Relaxed structures: Hf4N4At3Br

In Hf4N4At3Br, every Hf atom was replaced by Ti, Zr or Sn. Each began in the structure of Hf4N4At3Br, and the atoms and the lattice relaxed within its symmetry.

Ti4N4At3Br (Fmm2), relaxed in rVV10 (our DFT code):
{"group": "Fmm2", "cell": {"a": 7.092, "b": 7.984, "c": 18.373}, "sites": [["At", "4a", 0, 0, 0.9168], ["At", "8b", 0.25, 0.25, 0.086], ["Br", "4a", 0, 0, 0.3984], ["N", "4a", 0, 0, 0.2317], ["N", "4a", 0, 0, 0.7347], ["N", "8b", 0.25, 0.25, 0.2694], ["Ti", "8c", 0, 0.2499, 0.7149], ["Ti", "8d", 0.2485, 0, 0.2889]]}

Ti4N4At3Br (Fmm2), relaxed in vdW-DF2 (VASP):
{"group": "Fmm2", "cell": {"a": 7.218, "b": 8.062, "c": 19.268}, "sites": [["At", "4a", 0, 0, 0.9125], ["At", "8b", 0.25, 0.25, 0.091], ["Br", "4a", 0, 0, 0.3936], ["N", "4a", 0, 0, 0.2332], ["N", "4a", 0, 0, 0.7364], ["N", "8b", 0.25, 0.25, 0.2676], ["Ti", "8c", 0, 0.2499, 0.2155], ["Ti", "8d", 0.2489, 0, 0.2881]]}

Ti4N4At3Br (Fmm2), relaxed in HSE06+D3(BJ) (our DFT code):
{"group": "Fmm2", "cell": {"a": 6.945, "b": 7.783, "c": 17.732}, "sites": [["At", "4a", 0, 0, 0.9184], ["At", "8b", 0.25, 0.25, 0.0848], ["Br", "4a", 0, 0, 0.401], ["N", "4a", 0, 0, 0.232], ["N", "4a", 0, 0, 0.7349], ["N", "8b", 0.25, 0.25, 0.2692], ["Ti", "8c", 0, 0.2498, 0.7124], ["Ti", "8d", 0.2484, 0, 0.2905]]}

Zr4N4At3Br (Fmm2), relaxed in rVV10 (our DFT code) (doubtful: two programs disagree under rVV10):
{"group": "Fmm2", "cell": {"a": 7.575, "b": 8.29, "c": 19.184}, "sites": [["At", "4a", 0, 0, 0.9232], ["At", "8b", 0.25, 0.25, 0.0798], ["Br", "4a", 0, 0, 0.4059], ["N", "4a", 0, 0, 0.2377], ["N", "4a", 0, 0, 0.7401], ["N", "8b", 0.25, 0.25, 0.2639], ["Zr", "8c", 0, 0.2493, 0.7066], ["Zr", "8d", 0.2481, 0, 0.2961]]}

Zr4N4At3Br (Fmm2), relaxed in vdW-DF2 (VASP):
{"group": "Fmm2", "cell": {"a": 7.692, "b": 8.387, "c": 20.054}, "sites": [["At", "4a", 0, 0, 0.9184], ["At", "8b", 0.25, 0.25, 0.085], ["Br", "4a", 0, 0, 0.4006], ["N", "4a", 0, 0, 0.2383], ["N", "4a", 0, 0, 0.7408], ["N", "8b", 0.25, 0.25, 0.2632], ["Zr", "8c", 0, 0.2494, 0.7082], ["Zr", "8d", 0.2484, 0, 0.2945]]}

Zr4N4At3Br (Fmm2), relaxed in HSE06+D3(BJ) (our DFT code):
{"group": "Fmm2", "cell": {"a": 7.414, "b": 8.11, "c": 18.694}, "sites": [["At", "4a", 0, 0, 0.9241], ["At", "8b", 0.25, 0.25, 0.0785], ["Br", "4a", 0, 0, 0.4077], ["N", "4a", 0, 0, 0.2381], ["N", "4a", 0, 0, 0.7403], ["N", "8b", 0.25, 0.25, 0.2637], ["Zr", "8c", 0, 0.2492, 0.7057], ["Zr", "8d", 0.248, 0, 0.297]]}

Sn4N4At3Br (Fmm2), relaxed in rVV10 (our DFT code) (doubtful: two programs disagree under rVV10):
{"group": "Fmm2", "cell": {"a": 7.623, "b": 8.339, "c": 19.139}, "sites": [["At", "4a", 0, 0, 0.9252], ["At", "8b", 0.25, 0.25, 0.0761], ["Br", "4a", 0, 0, 0.411], ["N", "4a", 0, 0, 0.2341], ["N", "4a", 0, 0, 0.7337], ["N", "8b", 0.25, 0.25, 0.2692], ["Sn", "8c", 0, 0.2496, 0.7027], ["Sn", "8d", 0.2491, 0, 0.2999]]}

Sn4N4At3Br (Fmm2), relaxed in vdW-DF2 (VASP):
{"group": "Fmm2", "cell": {"a": 7.827, "b": 8.448, "c": 20.076}, "sites": [["At", "4a", 0, 0, 0.9212], ["At", "8b", 0.25, 0.25, 0.0802], ["Br", "4a", 0, 0, 0.4068], ["N", "4a", 0, 0, 0.2355], ["N", "4a", 0, 0, 0.7353], ["N", "8b", 0.25, 0.25, 0.2677], ["Sn", "8c", 0, 0.2496, 0.7038], ["Sn", "8d", 0.249, 0, 0.2989]]}

Sn4N4At3Br (Fmm2), relaxed in HSE06+D3(BJ) (our DFT code):
{"group": "Fmm2", "cell": {"a": 7.368, "b": 8.144, "c": 18.57}, "sites": [["At", "4a", 0, 0, 0.9235], ["At", "8b", 0.25, 0.25, 0.078], ["Br", "4a", 0, 0, 0.4093], ["N", "4a", 0, 0, 0.2328], ["N", "4a", 0, 0, 0.7326], ["N", "8b", 0.25, 0.25, 0.2705], ["Sn", "8c", 0, 0.2497, 0.7038], ["Sn", "8d", 0.2491, 0, 0.2987]]}

Ti4N4At3Br (Fmm2), held on the lattice of Hf4N4At3Br, relaxed in r2SCAN+D3(BJ) (our DFT code):
{"group": "Fmm2", "cell": {"a": 7.404, "b": 8.191, "c": 19.17}, "sites": [["At", "4a", 0, 0, 0.9043], ["At", "8b", 0.25, 0.25, 0.0993], ["Br", "4a", 0, 0, 0.3863], ["N", "4a", 0, 0, 0.234], ["N", "4a", 0, 0, 0.7374], ["N", "8b", 0.25, 0.25, 0.2665], ["Ti", "8c", 0, 0.2498, 0.7196], ["Ti", "8d", 0.2483, 0, 0.2836]]}

Ti4N4At3Br (Fmm2), held on the lattice of Hf4N4At3Br, relaxed in rVV10 (our DFT code):
{"group": "Fmm2", "cell": {"a": 7.498, "b": 8.279, "c": 19.098}, "sites": [["At", "4a", 0, 0, 0.9074], ["At", "8b", 0.25, 0.25, 0.0962], ["Br", "4a", 0, 0, 0.3888], ["N", "4a", 0, 0, 0.2335], ["N", "4a", 0, 0, 0.7371], ["N", "8b", 0.25, 0.25, 0.2669], ["Ti", "8c", 0, 0.2498, 0.7197], ["Ti", "8d", 0.2482, 0, 0.2837]]}

Ti4N4At3Br (Fmm2), held on the lattice of Hf4N4At3Br, relaxed in vdW-DF2 (VASP):
{"group": "Fmm2", "cell": {"a": 7.597, "b": 8.349, "c": 19.969}, "sites": [["At", "4a", 0, 0, 0.9037], ["At", "8b", 0.25, 0.25, 0.1], ["Br", "4a", 0, 0, 0.3853], ["N", "4a", 0, 0, 0.2346], ["N", "4a", 0, 0, 0.7383], ["N", "8b", 0.25, 0.25, 0.2657], ["Ti", "8c", 0, 0.2494, 0.22], ["Ti", "8d", 0.2491, 0, 0.2833]]}

Ti4N4At3Br (Fmm2), held on the lattice of Hf4N4At3Br, relaxed in HSE06+D3(BJ) (our DFT code):
{"group": "Fmm2", "cell": {"a": 7.352, "b": 8.133, "c": 18.626}, "sites": [["At", "4a", 0, 0, 0.9069], ["At", "8b", 0.25, 0.25, 0.0968], ["Br", "4a", 0, 0, 0.3894], ["N", "4a", 0, 0, 0.2337], ["N", "4a", 0, 0, 0.7371], ["N", "8b", 0.25, 0.25, 0.2669], ["Ti", "8c", 0, 0.2499, 0.7183], ["Ti", "8d", 0.2483, 0, 0.2845]]}
